Relaxed point defects in CuCdAlTe3 (C2221)

Each is one defect in a periodic cell, named by the atoms that it adds and removes. Nearby atoms may have rearranged, and its site needn't be the most stable one. Unless it was free, the lattice is the bulk crystal's, which may come from another functional.

One Te vacancy (Al8Cd8Cu8Te23, charge +2), relaxed in r2SCAN:
47
Lattice="3.0947 9.3659 6.1733 3.0947 -9.3659 6.1733 12.3788 0 0" pbc="T T T"
Al 6.203 1.525 1.443
Cu 3.13 -1.436 1.521
Cu 9.288 -1.432 1.522
Al 12.377 1.4 1.532
Te 7.811 -2.969 3.004
Te 4.603 0.069 3.037
Te 1.684 -2.856 3.149
Te 10.801 -0.041 3.099
Te 7.749 2.893 3.083
Te 13.874 2.837 3.16
Al 6.658 -1.019 4.173
Cd 2.708 -5.099 4.355
Cd 9.356 -4.701 4.63
Cu 9.258 1.41 4.6
Cd 6.17 4.662 4.594
Al 12.392 -1.483 4.67
Cu 3.121 1.477 4.656
Cd 12.379 4.647 4.729
Te 7.679 -6.445 6.068
Te 10.815 -2.916 6.187
Te 7.821 -0.02 6.225
Te 13.986 0.017 6.175
Te 10.753 2.877 6.164
Te 4.586 2.953 6.173
Te 7.648 6.461 6.157
Te 13.909 6.471 6.19
Te 4.695 9.341 6.165
Te 13.791 -6.542 6.261
Cd 9.224 4.717 7.633
Cu 9.366 -1.467 7.72
Al 6.173 1.504 7.67
Al 12.378 1.495 7.714
Cd 12.347 -4.64 7.756
Cd 15.51 4.788 7.758
Cd 6.465 -5.006 8.077
Cu 15.087 -1.125 8.115
Te 7.759 -2.869 9.192
Te 4.646 0.006 9.24
Te 7.803 2.881 9.24
Te 13.987 2.927 9.24
Te 13.932 -2.971 9.334
Te 10.802 0.008 9.256
Al 6.186 -1.489 10.805
Al 12.35 -1.483 10.817
Cu 9.262 1.404 10.785
Cu 15.459 1.428 10.758
Te 13.967 -0.01 12.317

One Te vacancy (Al8Cd8Cu8Te23, charge -2), relaxed in r2SCAN:
47
Lattice="3.0947 9.3659 6.1733 3.0947 -9.3659 6.1733 12.3788 0 0" pbc="T T T"
Al 6.118 1.606 1.355
Cu 9.268 -1.494 1.46
Al 12.302 1.412 1.489
Cu 3.022 -1.523 1.575
Te 7.71 -2.926 2.944
Te 4.603 0.112 2.873
Te 7.778 2.876 3.003
Te 10.791 -0.11 3.059
Te 13.909 2.729 3.14
Te 1.858 -3.022 3.366
Al 6.008 -1.475 4.467
Cd 6.117 4.629 4.488
Cd 9.194 -4.693 4.561
Al 12.439 -1.576 4.583
Cu 3.154 1.374 4.638
Cu 9.289 1.394 4.575
Cd 12.442 4.555 4.693
Cd 4.207 -2.821 5.805
Te 14.087 -6.448 6.003
Te 7.515 -6.278 6.15
Te 10.811 -2.96 6.15
Te 7.746 -0.061 6.062
Te 4.684 9.303 6.145
Te 14.04 -0.116 6.201
Te 10.808 2.803 6.192
Te 4.622 2.883 6.169
Te 7.626 6.368 6.164
Te 13.987 6.391 6.2
Cd 12.465 -4.816 7.543
Cd 5.377 -4.49 7.602
Cu 9.221 -1.501 7.673
Al 6.293 1.456 7.681
Al 12.424 1.407 7.753
Cd 9.189 4.555 7.755
Cu 15.34 -1.534 7.921
Cd 15.686 4.756 7.868
Te 7.619 -3.041 9.072
Te 4.647 -0.091 9.186
Te 10.754 -0.052 9.245
Te 13.89 -3.069 9.339
Te 13.99 2.9 9.274
Te 7.602 2.945 9.354
Al 6.249 -1.558 10.748
Cu 9.245 1.492 10.746
Al 12.312 -1.54 10.823
Cu 15.57 1.422 10.791
Te 13.941 0.002 12.265

One Te vacancy (Al8Cd8Cu8Te23, charge +1, atomic moments summing to 0.5 μB), relaxed in r2SCAN:
47
Lattice="3.0947 9.3659 6.1733 3.0947 -9.3659 6.1733 12.3788 0 0" pbc="T T T"
Cu 3.177 -1.406 1.546
Al 12.388 1.401 1.544
Al 6.126 1.5 1.488
Cu 9.104 -1.454 1.653
Te 7.689 -3.064 3.092
Te 1.691 -2.851 3.144
Te 10.801 -0.065 3.092
Te 4.654 0.029 3.088
Te 7.719 2.924 3.079
Te 13.885 2.848 3.168
Al 7.28 -0.495 3.617
Cd 2.723 -5.091 4.354
Cd 9.374 -4.692 4.581
Cu 9.041 1.224 4.567
Cu 3.155 1.473 4.64
Cd 6.16 4.682 4.623
Al 12.403 -1.487 4.679
Cd 12.358 4.607 4.786
Te 7.694 -6.422 6.057
Te 10.694 2.768 6.099
Te 10.813 -2.911 6.189
Te 14.005 0.014 6.177
Te 4.596 2.95 6.193
Te 7.671 6.458 6.176
Te 13.844 6.494 6.238
Te 4.694 9.33 6.176
Te 13.799 -6.524 6.28
Te 7.664 -0.179 6.272
Cd 9.274 4.669 7.596
Cu 9.369 -1.443 7.728
Al 6.202 1.468 7.666
Al 12.366 1.488 7.695
Cd 15.504 4.802 7.744
Cd 12.35 -4.614 7.775
Cd 6.478 -4.995 8.068
Cu 15.092 -1.122 8.132
Te 7.75 -2.861 9.22
Te 7.8 2.878 9.235
Te 13.996 2.908 9.222
Te 10.809 0.014 9.272
Te 17.017 0.013 9.272
Te 13.949 -2.973 9.361
Al 6.154 -1.503 10.836
Al 12.354 -1.478 10.829
Cu 9.255 1.414 10.798
Cu 15.46 1.436 10.776
Te 13.946 0.016 12.325

One Te vacancy (Al8Cd8Cu8Te23, charge -3, atomic moments summing to 0.4 μB), relaxed in r2SCAN:
47
Lattice="3.0947 9.3659 6.1733 3.0947 -9.3659 6.1733 12.3788 0 0" pbc="T T T"
Cu 9.322 -1.499 1.428
Al 6.138 1.554 1.358
Al 12.31 1.438 1.512
Cu 3.008 -1.5 1.611
Te 7.783 -2.948 2.911
Te 4.643 0.073 2.914
Te 7.778 2.876 2.995
Te 10.801 -0.099 3.07
Te 1.568 2.745 3.126
Te 1.854 -3.023 3.388
Al 6.015 -1.628 4.492
Cd 6.121 4.625 4.499
Cd 9.207 -4.726 4.567
Al 12.456 -1.552 4.611
Cu 3.148 1.344 4.643
Cu 9.265 1.392 4.571
Cd 12.43 4.55 4.657
Cd 4.097 -2.772 5.838
Te 14.082 -6.43 6.027
Te 10.809 -2.957 6.146
Te 7.736 -0.094 6.055
Te 7.558 -6.323 6.163
Te 13.986 -0.064 6.247
Te 4.626 2.866 6.166
Te 10.735 2.859 6.169
Te 7.592 6.39 6.189
Te 14.006 6.381 6.163
Te 4.672 9.316 6.163
Cd 5.429 -4.465 7.479
Cd 12.471 -4.784 7.561
Cu 9.237 -1.491 7.677
Al 6.29 1.423 7.676
Al 12.366 1.456 7.724
Cd 9.152 4.588 7.782
Cu 15.34 -1.568 7.864
Cd 15.702 4.769 7.862
Te 7.645 -3.029 9.084
Te 4.626 -0.094 9.183
Te 13.873 -3.037 9.346
Te 10.75 -0.046 9.258
Te 13.995 2.901 9.251
Te 7.585 2.926 9.356
Al 6.256 -1.537 10.732
Al 12.305 -1.542 10.84
Cu 15.579 1.44 10.786
Cu 9.247 1.493 10.754
Te 13.978 -0.017 12.257

One Al vacancy (Al7Cd8Cu8Te24, charge -3), relaxed in r2SCAN:
47
Lattice="3.0947 9.3659 6.1733 3.0947 -9.3659 6.1733 12.3788 0 0" pbc="T T T"
Cu 3.055 -1.397 1.461
Al 6.189 1.471 1.543
Cu 9.332 -1.396 1.621
Te 13.872 2.802 3.003
Te 1.581 -2.854 3.087
Te 7.768 -2.905 3.093
Te 4.588 0.005 3.088
Te 10.838 0.075 3.069
Te 7.781 2.9 3.088
Al 6.161 -1.484 4.644
Al 12.26 -1.417 4.575
Cu 9.305 1.387 4.622
Cu 3.043 1.547 4.59
Cd 6.181 4.645 4.605
Cd 12.569 4.598 4.572
Cd 2.904 -4.767 4.689
Cd 9.284 -4.72 4.662
Te 13.966 -0.013 6.148
Te 10.808 2.929 6.148
Te 10.889 -9.358 6.169
Te 4.641 -9.291 6.187
Te 7.684 -6.469 6.173
Te 4.6 -2.955 6.162
Te 10.8 -2.921 6.207
Te 7.749 0.01 6.19
Te 4.599 2.914 6.193
Te 7.71 6.457 6.161
Te 13.896 6.509 6.17
Te 13.975 -6.566 6.254
Cd 12.468 -4.735 7.583
Cu 15.48 -1.462 7.711
Cu 9.285 -1.441 7.711
Al 12.392 1.477 7.672
Cd 9.286 4.7 7.716
Cd 15.474 4.776 7.718
Al 6.176 1.478 7.759
Cd 6.103 -4.734 7.857
Te 7.773 -2.919 9.226
Te 10.821 0.005 9.236
Te 13.96 2.917 9.242
Te 13.976 -2.951 9.268
Te 16.984 -0.012 9.282
Te 7.758 2.93 9.285
Al 12.413 -1.484 10.787
Cu 9.264 1.384 10.8
Cu 15.519 1.551 10.835
Al 6.311 -1.417 10.859

One Al vacancy (Al7Cd8Cu8Te24, charge -2, atomic moments summing to 0.7 μB), relaxed in r2SCAN:
47
Lattice="3.0947 9.3659 6.1733 3.0947 -9.3659 6.1733 12.3788 0 0" pbc="T T T"
Cu 3.063 -1.405 1.472
Al 6.19 1.479 1.543
Cu 9.326 -1.403 1.612
Te 13.857 2.77 2.995
Te 1.583 -2.862 3.088
Te 7.772 -2.896 3.091
Te 4.585 0.017 3.092
Te 10.822 0.053 3.075
Te 7.796 2.91 3.083
Al 6.158 -1.479 4.641
Al 12.285 -1.425 4.59
Cu 9.306 1.406 4.625
Cu 3.033 1.548 4.597
Cd 6.183 4.647 4.606
Cd 12.572 4.598 4.557
Cd 2.901 -4.768 4.703
Cd 9.282 -4.717 4.659
Te 10.805 2.94 6.14
Te 4.662 -9.319 6.179
Te 10.895 -9.349 6.167
Te 7.674 -6.458 6.18
Te 4.599 -2.953 6.167
Te 10.806 -2.925 6.206
Te 7.772 -0.002 6.183
Te 13.961 -0.006 6.163
Te 4.601 2.915 6.185
Te 7.701 6.469 6.162
Te 13.893 6.504 6.168
Te 13.99 -6.599 6.26
Cd 12.491 -4.735 7.575
Cu 9.288 -1.459 7.713
Cu 15.478 -1.466 7.711
Al 6.191 1.489 7.744
Al 12.379 1.491 7.685
Cd 9.284 4.715 7.715
Cd 15.475 4.769 7.717
Cd 6.081 -4.733 7.866
Te 7.767 -2.921 9.229
Te 10.8 -0.001 9.246
Te 13.96 2.919 9.249
Te 13.973 -2.948 9.265
Te 16.986 -0.004 9.264
Te 7.76 2.94 9.291
Al 12.414 -1.475 10.792
Al 6.28 -1.424 10.84
Cu 9.263 1.406 10.801
Cu 15.53 1.548 10.827

One interstitial Te atom (Al8Cd8Cu8Te25, charge -2), loosely relaxed in r2SCAN:
49
Lattice="3.0947 9.3659 6.1733 3.0947 -9.3659 6.1733 12.3788 0 0" pbc="T T T"
Cu 3.338 -1.043 1.082
Al 6.221 1.534 1.492
Cu 9.26 -1.376 1.595
Al 12.489 0.946 1.8
Te 13.568 -1.357 2.378
Te 4.663 0.087 3.029
Te 7.741 3.032 3.032
Te 7.781 -2.909 3.098
Te 1.566 2.856 3.074
Te 10.467 0.028 3.388
Te 13.165 -4.162 4.307
Cd 9.401 -4.71 4.628
Al 12.257 -1.633 4.633
Al 6.182 -1.447 4.575
Cu 3.088 1.472 4.61
Cd 6.109 4.701 4.569
Cd 12.458 4.698 4.594
Cu 9.048 1.616 4.736
Cd 3.316 -5.063 4.846
Te 7.719 6.542 5.997
Te 7.714 -6.438 6.081
Te 4.58 -2.881 6.102
Te 13.931 -0.051 6.073
Te 10.781 2.985 6.109
Te 7.628 0.073 6.214
Te 4.519 3.004 6.167
Te 13.873 6.545 6.198
Te 14.08 -6.841 6.435
Te 10.533 -2.858 6.398
Cd 12.448 -4.711 7.475
Cd 6.099 -4.721 7.642
Al 12.367 1.436 7.571
Cd 9.336 4.906 7.56
Cu 15.454 -1.404 7.656
Al 6.072 1.551 7.719
Cu 9.018 -1.405 7.787
Cd 15.524 4.872 7.803
Te 7.821 3.044 9.015
Te 13.998 -2.939 9.148
Te 10.821 -0.038 9.083
Te 7.593 -2.943 9.246
Te 16.913 0.042 9.24
Te 13.882 2.822 9.154
Cu 9.509 1.676 10.381
Al 12.438 -1.438 10.649
Al 6.209 -1.358 10.798
Cu 15.492 1.511 10.84
Te 7.951 0.301 11.819
Te 13.957 0.007 12.304

One interstitial Te atom (Al8Cd8Cu8Te25, charge -1, atomic moments summing to 0.6 μB), loosely relaxed in r2SCAN:
49
Lattice="3.0947 9.3659 6.1733 3.0947 -9.3659 6.1733 12.3788 0 0" pbc="T T T"
Cu 3.396 -1.042 1.094
Al 6.239 1.54 1.504
Cu 9.237 -1.399 1.561
Al 12.455 0.998 1.758
Te 1.219 -1.44 2.282
Te 4.675 0.1 3.043
Te 7.753 3.03 3.048
Te 7.767 -2.911 3.079
Te 1.559 2.837 3.058
Te 10.485 0.021 3.313
Te 13.268 -4.007 4.145
Cd 9.378 -4.682 4.616
Al 6.186 -1.454 4.576
Cu 3.089 1.479 4.612
Cd 6.116 4.695 4.582
Cd 12.42 4.66 4.568
Al 12.238 -1.545 4.658
Cu 9.078 1.587 4.711
Cd 3.348 -5.047 4.873
Te 7.739 6.515 6.016
Te 7.734 -6.405 6.122
Te 4.591 -2.873 6.12
Te 13.934 -0.025 6.089
Te 10.779 2.962 6.118
Te 7.653 0.058 6.2
Te 4.545 2.976 6.159
Te 13.838 6.517 6.17
Te 14.011 -6.743 6.389
Te 10.558 -2.842 6.371
Cd 12.417 -4.662 7.529
Al 12.35 1.438 7.607
Cd 9.319 4.845 7.596
Cd 6.103 -4.701 7.667
Cu 15.457 -1.406 7.656
Al 6.09 1.521 7.718
Cd 15.441 4.784 7.718
Cu 9.044 -1.403 7.792
Te 10.803 -0.036 9.135
Te 7.824 2.984 9.072
Te 14.001 -2.926 9.154
Te 16.91 0.04 9.241
Te 13.876 2.829 9.183
Te 7.619 -2.937 9.254
Cu 9.52 1.667 10.494
Al 12.442 -1.446 10.672
Al 6.168 -1.402 10.783
Cu 15.479 1.52 10.826
Te 7.888 0.276 11.902
Te 13.959 0.019 12.301

One interstitial Al atom (Al9Cd8Cu8Te24, charge +3), relaxed in r2SCAN:
49
Lattice="3.0947 9.3659 6.1733 3.0947 -9.3659 6.1733 12.3788 0 0" pbc="T T T"
Te 7.813 -0.01 0.032
Al 12.379 -1.526 1.542
Cu 9.441 -1.432 1.515
Al 6.189 1.458 1.543
Al 12.377 1.711 1.542
Cu 2.93 -1.434 1.568
Te 7.856 -2.88 3.034
Te 4.569 -0.016 3.048
Te 7.79 2.917 3.047
Te 10.875 0.075 3.126
Te 1.665 2.955 3.101
Te 13.88 -2.95 3.182
Al 6.192 -1.49 4.545
Cd 12.135 4.422 4.482
Cu 3.121 1.427 4.614
Cd 6.248 4.655 4.612
Cd 9.22 -4.717 4.652
Cu 9.096 1.559 4.747
Cd 3.332 -4.941 4.778
Al 12.385 -1.451 4.845
Te 4.599 -9.288 6.13
Te 4.569 -2.872 6.116
Te 4.65 2.889 6.095
Te 13.968 6.419 6.081
Te 7.675 -6.454 6.214
Te 13.803 -6.41 6.158
Te 10.744 -2.917 6.206
Te 7.746 -0.065 6.157
Te 14.011 0.051 6.216
Te 10.734 2.851 6.234
Te 7.619 6.49 6.223
Cd 6.184 -4.556 7.671
Cu 9.29 -1.427 7.711
Cu 15.477 -1.449 7.71
Al 6.191 1.453 7.663
Cd 15.469 4.47 7.717
Cd 9.284 4.801 7.716
Cd 12.386 -4.557 7.765
Al 12.375 1.452 7.764
Te 7.829 -2.91 9.223
Te 16.941 0.047 9.21
Te 7.827 2.854 9.197
Te 14.005 -2.871 9.313
Te 10.825 -0.066 9.272
Te 13.911 2.886 9.338
Al 6.186 -1.453 10.589
Cu 9.471 1.56 10.674
Cu 15.452 1.426 10.806
Al 12.382 -1.49 10.886

Te in place of one Cu atom (Al8Cd8Cu7Te25, charge +3), relaxed in r2SCAN:
48
Lattice="3.0947 9.3659 6.1733 3.0947 -9.3659 6.1733 12.3788 0 0" pbc="T T T"
Te 7.779 0.022 0.037
Cu 9.328 -1.422 1.511
Al 12.382 1.448 1.538
Al 6.188 1.52 1.538
Cu 3.061 -1.425 1.562
Te 7.839 -2.904 3.016
Te 4.601 0.019 3.038
Te 1.579 -2.889 3.075
Te 10.761 0.03 3.075
Te 1.576 2.911 3.071
Te 7.752 2.908 3.12
Cd 2.986 -4.814 4.499
Al 6.319 -1.361 4.475
Cd 9.288 -4.699 4.629
Al 12.298 -1.526 4.557
Cu 3.137 1.493 4.556
Cu 9.275 1.467 4.618
Cd 6.178 4.668 4.624
Cd 12.467 4.549 4.757
Te 4.91 -3.149 5.853
Te 13.844 0.171 6.006
Te 7.715 -6.459 6.132
Te 4.578 2.922 6.149
Te 4.719 -9.34 6.172
Te 13.889 -6.463 6.18
Te 10.777 -2.881 6.182
Te 7.814 -0.003 6.156
Te 10.765 2.876 6.197
Te 7.641 6.455 6.232
Te 13.894 6.47 6.173
Cd 12.25 -4.732 7.627
Al 6.251 1.54 7.602
Te 15.497 -1.726 7.718
Cu 9.292 -1.435 7.707
Cd 9.285 4.743 7.718
Cd 15.475 4.728 7.713
Cd 6.318 -4.728 7.8
Al 12.324 1.538 7.821
Te 7.799 -2.875 9.237
Te 7.795 2.882 9.237
Te 10.76 -0.003 9.265
Te 13.989 2.924 9.277
Te 4.729 0.164 9.413
Te 13.667 -3.14 9.559
Cu 9.291 1.466 10.797
Al 6.277 -1.534 10.871
Al 12.255 -1.363 10.947
Cu 15.427 1.489 10.858

Te in place of one Cu atom (Al8Cd8Cu7Te25, charge +1), loosely relaxed in r2SCAN:
48
Lattice="3.0947 9.3659 6.1733 3.0947 -9.3659 6.1733 12.3788 0 0" pbc="T T T"
Cu 9.336 -1.423 1.437
Al 6.196 1.459 1.519
Al 12.398 1.485 1.517
Cu 3.002 -1.413 1.616
Te 7.893 -2.926 2.947
Te 4.661 -0.045 3.045
Te 10.775 0.024 3.01
Te 1.678 2.91 2.993
Te 1.572 -2.943 3.098
Te 7.762 2.869 3.081
Al 6.321 -1.535 4.507
Al 12.292 -1.531 4.517
Cu 3.211 1.477 4.502
Cd 3.229 -4.685 4.595
Cd 9.29 -4.736 4.575
Cu 9.325 1.463 4.603
Cd 6.212 4.632 4.621
Cd 12.571 4.446 4.751
Te 13.801 0.194 5.905
Te 4.757 -2.879 6.039
Te 7.734 -6.483 6.121
Te 10.763 -2.891 6.149
Te 7.832 -0.021 6.106
Te 4.609 2.882 6.148
Te 13.931 6.452 6.128
Te 4.718 -9.345 6.17
Te 13.968 -6.357 6.179
Te 10.76 2.9 6.21
Te 7.551 6.457 6.297
Cd 12.246 -4.729 7.597
Cd 6.252 -4.613 7.579
Al 6.274 1.476 7.608
Cu 9.273 -1.446 7.697
Cd 15.494 4.703 7.698
Cd 9.261 4.75 7.71
Al 12.345 1.477 7.767
Te 14.795 -1.184 8.31
Te 7.818 -2.943 9.216
Te 7.812 2.872 9.222
Te 14.005 2.887 9.245
Te 10.781 -0.048 9.255
Te 4.805 0.183 9.451
Te 13.566 -3.334 9.713
Al 6.313 -1.542 10.821
Cu 9.31 1.438 10.776
Cu 15.496 1.579 10.901
Al 12.232 -1.451 10.969
Te 13.984 0.02 12.316

Te in place of one Cd atom (Al8Cd7Cu8Te25, charge +1, atomic moments summing to 0.6 μB), loosely relaxed in r2SCAN:
48
Lattice="3.0947 9.3659 6.1733 3.0947 -9.3659 6.1733 12.3788 0 0" pbc="T T T"
Te 7.76 -0.03 0.04
Cu 3.114 -1.392 1.472
Al 6.19 1.503 1.542
Al 12.372 1.51 1.536
Cu 9.277 -1.408 1.595
Te 1.607 -2.747 3.046
Te 4.618 -0.022 3.047
Te 7.777 -2.908 3.076
Te 10.78 0.062 3.094
Te 1.577 2.94 3.087
Te 7.759 2.93 3.105
Cu 3.02 1.366 4.519
Cd 3.022 -4.646 4.569
Al 6.195 -1.488 4.634
Al 12.365 -1.428 4.612
Cu 9.281 1.494 4.636
Cd 6.175 4.72 4.589
Cd 9.285 -4.653 4.662
Cd 12.454 4.723 4.688
Te 4.701 2.652 5.991
Te 7.711 -6.447 6.145
Te 4.685 -9.302 6.154
Te 13.883 -6.425 6.157
Te 4.584 -2.901 6.158
Te 10.84 -2.905 6.179
Te 7.829 -0.031 6.155
Te 13.962 -0.008 6.175
Te 10.808 2.944 6.155
Te 7.693 6.459 6.172
Te 13.893 6.59 6.215
Cd 6.168 -4.648 7.68
Cd 12.408 -4.641 7.749
Cu 9.288 -1.5 7.708
Cu 15.481 -1.44 7.712
Al 6.273 1.39 7.747
Al 12.279 1.382 7.66
Cd 9.283 4.715 7.711
Te 15.555 4.213 7.799
Te 7.727 -2.896 9.241
Te 13.995 -2.894 9.272
Te 10.739 -0.032 9.27
Te 16.976 0.008 9.251
Te 7.751 2.941 9.26
Te 13.842 2.65 9.414
Al 12.376 -1.488 10.793
Al 6.195 -1.427 10.809
Cu 9.274 1.491 10.781
Cu 15.514 1.374 10.901

Te in place of one Al atom (Al7Cd8Cu8Te25, charge +1), relaxed in r2SCAN:
48
Lattice="3.0947 9.3659 6.1733 3.0947 -9.3659 6.1733 12.3788 0 0" pbc="T T T"
Cu 3.167 -1.472 1.53
Cu 9.215 -1.482 1.548
Al 6.191 1.464 1.545
Te 12.381 1.55 1.553
Te 1.583 -2.853 3.054
Te 7.745 -2.932 3.103
Te 4.617 -0.007 3.096
Te 7.774 2.883 3.101
Te 10.586 -0.144 3.245
Te 1.848 3.085 3.328
Cd 3.105 -4.671 4.568
Cd 9.275 -4.732 4.634
Al 6.18 -1.487 4.647
Cd 6.196 4.629 4.632
Al 12.384 -1.51 4.672
Cu 3.197 1.433 4.716
Cu 9.219 1.433 4.701
Cd 12.363 4.695 4.697
Te 13.633 -6.291 5.938
Te 7.701 -6.483 6.16
Te 4.586 -2.915 6.18
Te 10.76 -2.911 6.185
Te 7.748 -0.023 6.221
Te 13.98 -0.008 6.164
Te 4.638 2.928 6.228
Te 10.778 2.898 6.157
Te 7.727 6.431 6.157
Te 13.898 6.507 6.208
Te 10.86 9.356 6.166
Cd 6.259 -4.601 7.661
Cu 9.287 -1.452 7.717
Cu 15.478 -1.447 7.713
Al 12.383 1.47 7.675
Cd 9.284 4.696 7.716
Cd 15.479 4.748 7.719
Cd 12.317 -4.605 7.777
Al 6.19 1.47 7.761
Te 10.827 -0.024 9.211
Te 13.928 2.934 9.209
Te 7.815 -2.907 9.259
Te 13.985 -2.912 9.252
Te 16.966 -0.005 9.267
Te 7.789 2.902 9.28
Cu 9.356 1.438 10.725
Cu 15.367 1.434 10.717
Al 6.183 -1.507 10.763
Al 12.391 -1.489 10.79
Te 7.984 -0.14 12.178

Cu in place of one Te atom (Al8Cd8Cu9Te23, charge -3), loosely relaxed in r2SCAN:
48
Lattice="3.0947 9.3659 6.1733 3.0947 -9.3659 6.1733 12.3788 0 0" pbc="T T T"
Al 6.201 1.457 1.402
Cu 9.292 -1.532 1.506
Al 12.377 1.469 1.506
Cu 3.013 -1.457 1.622
Te 1.656 2.896 2.945
Te 4.678 0.029 2.98
Te 10.81 -0.038 3.034
Te 7.762 2.886 3.019
Te 7.709 -2.882 3.068
Te 1.758 -3.011 3.303
Cd 9.239 -4.725 4.537
Cu 3.099 1.436 4.532
Cd 12.498 4.599 4.54
Cd 6.104 4.683 4.486
Al 12.424 -1.5 4.585
Cu 9.414 1.559 4.552
Al 6.104 -1.461 4.797
Te 13.965 -6.501 6.023
Te 7.707 -6.472 6.091
Cd 15.302 -3.835 6.135
Te 10.797 -2.926 6.118
Te 7.95 0.092 6.075
Te 4.637 2.861 6.111
Te 13.975 6.425 6.139
Te 13.918 0.053 6.16
Te 10.794 3.036 6.182
Te 7.562 6.41 6.223
Cu 4.723 -2.107 6.479
Cd 5.729 -4.434 6.868
Cd 12.372 -4.758 7.579
Al 6.313 1.442 7.64
Cu 15.091 -1.658 7.696
Cu 9.266 -1.467 7.687
Al 12.335 1.509 7.689
Cd 15.68 4.764 7.741
Cd 9.141 4.657 7.851
Te 7.647 -3.008 9.04
Te 4.603 -0.198 9.007
Te 10.777 -0.029 9.243
Te 14.011 2.917 9.191
Te 13.758 -3.019 9.394
Te 7.557 2.946 9.372
Cu 15.529 1.337 10.611
Al 6.243 -1.531 10.683
Cu 9.234 1.478 10.705
Al 12.271 -1.502 10.905
Te 7.765 -0.039 12.3
Te 14.043 -0.047 12.268

Cu in place of one Te atom (Al8Cd8Cu9Te23, charge -2, atomic moments summing to 0.5 μB), relaxed in r2SCAN:
48
Lattice="3.0947 9.3659 6.1733 3.0947 -9.3659 6.1733 12.3788 0 0" pbc="T T T"
Al 6.137 1.482 1.443
Cu 9.267 -1.486 1.481
Al 12.373 1.469 1.477
Cu 3.023 -1.451 1.617
Te 1.637 2.92 2.939
Te 7.732 -2.897 3.044
Te 4.662 -0.001 3.033
Te 10.801 -0.021 3.014
Te 7.748 2.888 3.014
Te 1.754 -3.003 3.295
Cd 9.254 -4.732 4.538
Cu 3.103 1.458 4.53
Cu 9.403 1.552 4.537
Cd 6.13 4.665 4.519
Al 12.398 -1.504 4.555
Cd 12.478 4.611 4.564
Al 6.181 -1.517 4.803
Te 13.964 -6.504 5.99
Te 7.642 -6.431 6.09
Cd 15.353 -3.87 6.075
Te 10.793 -2.925 6.116
Te 13.934 0.021 6.123
Te 7.943 0.105 6.079
Te 4.618 2.883 6.122
Te 13.959 6.435 6.147
Te 10.813 2.991 6.17
Te 7.583 6.417 6.22
Cu 4.768 -2.123 6.52
Cd 5.814 -4.393 7.139
Cd 12.357 -4.78 7.563
Al 6.306 1.471 7.641
Cu 15.099 -1.687 7.677
Cu 9.268 -1.453 7.671
Al 12.359 1.482 7.685
Cd 9.165 4.638 7.821
Cd 15.652 4.77 7.761
Te 4.612 -0.22 8.971
Te 7.688 -2.997 9.067
Te 10.77 -0.012 9.231
Te 14.007 2.902 9.192
Te 13.755 -3.033 9.368
Te 7.559 2.973 9.369
Cu 15.517 1.316 10.602
Al 6.227 -1.536 10.689
Cu 9.213 1.484 10.694
Al 12.263 -1.498 10.874
Te 7.768 -0.044 12.288
Te 13.978 -0.01 12.267

Cu in place of one Al atom (Al7Cd8Cu9Te24, charge -2), relaxed in r2SCAN:
48
Lattice="3.0947 9.3659 6.1733 3.0947 -9.3659 6.1733 12.3788 0 0" pbc="T T T"
Te 7.788 0.001 0.003
Cu 3.083 -1.422 1.489
Cu 12.384 1.441 1.538
Al 6.19 1.474 1.546
Cu 9.306 -1.422 1.597
Te 1.59 -2.869 3.082
Te 7.767 -2.913 3.097
Te 4.595 0 3.088
Te 10.814 0.044 3.064
Te 1.55 2.856 3.059
Te 7.784 2.903 3.09
Al 6.174 -1.48 4.642
Al 12.305 -1.435 4.582
Cu 9.303 1.408 4.621
Cu 3.072 1.499 4.614
Cd 6.182 4.642 4.612
Cd 12.488 4.618 4.597
Cd 2.982 -4.749 4.666
Cd 9.285 -4.725 4.656
Te 4.668 -9.323 6.192
Te 7.685 -6.466 6.177
Te 13.921 -6.511 6.206
Te 4.601 -2.933 6.168
Te 10.794 -2.908 6.19
Te 7.758 0.01 6.186
Te 13.965 -0.01 6.155
Te 4.602 2.91 6.192
Te 10.797 2.916 6.158
Te 7.712 6.451 6.162
Te 13.888 6.497 6.177
Cd 12.436 -4.693 7.636
Cu 9.288 -1.437 7.713
Cu 15.482 -1.45 7.713
Al 12.389 1.476 7.686
Cd 9.285 4.703 7.719
Cd 15.475 4.762 7.719
Cd 6.134 -4.693 7.805
Al 6.181 1.475 7.751
Te 7.778 -2.904 9.243
Te 10.815 0.006 9.245
Te 13.96 2.914 9.248
Te 13.974 -2.927 9.263
Te 16.985 -0.01 9.281
Te 7.769 2.917 9.281
Al 12.401 -1.479 10.794
Cu 9.271 1.407 10.806
Cu 15.491 1.502 10.819
Al 6.268 -1.434 10.853

Cu in place of one Al atom (Al7Cd8Cu9Te24, charge -1, atomic moments summing to 0.8 μB), relaxed in r2SCAN:
48
Lattice="3.0947 9.3659 6.1733 3.0947 -9.3659 6.1733 12.3788 0 0" pbc="T T T"
Te 1.555 0.021 0.038
Cu 3.083 -1.429 1.495
Al 6.19 1.479 1.546
Cu 12.382 1.477 1.542
Cu 9.304 -1.427 1.593
Te 10.834 0.02 3.048
Te 1.588 -2.878 3.08
Te 7.771 -2.911 3.09
Te 4.591 0.005 3.088
Te 1.555 2.853 3.07
Te 7.799 2.907 3.084
Al 6.176 -1.476 4.634
Al 12.327 -1.449 4.601
Cu 9.318 1.415 4.601
Cu 3.069 1.493 4.623
Cd 6.186 4.643 4.615
Cd 12.476 4.633 4.594
Cd 2.994 -4.737 4.665
Cd 9.28 -4.725 4.653
Te 10.798 2.917 6.146
Te 10.889 -9.358 6.176
Te 7.673 -6.461 6.185
Te 13.921 -6.516 6.19
Te 4.603 -2.928 6.169
Te 10.793 -2.913 6.191
Te 7.787 0 6.168
Te 13.96 -0.008 6.17
Te 4.605 2.91 6.185
Te 7.703 6.456 6.168
Te 13.886 6.487 6.181
Cd 12.445 -4.684 7.637
Cu 15.48 -1.456 7.713
Cu 9.289 -1.447 7.716
Al 6.198 1.482 7.732
Al 12.374 1.482 7.701
Cd 9.285 4.707 7.717
Cd 15.475 4.751 7.719
Cd 6.128 -4.679 7.804
Te 7.78 -2.904 9.249
Te 13.968 -2.922 9.26
Te 10.787 0 9.265
Te 16.99 -0.006 9.261
Te 7.771 2.917 9.288
Te 13.958 2.913 9.251
Al 12.398 -1.472 10.805
Al 6.241 -1.445 10.838
Cu 9.254 1.413 10.828
Cu 15.5 1.494 10.805
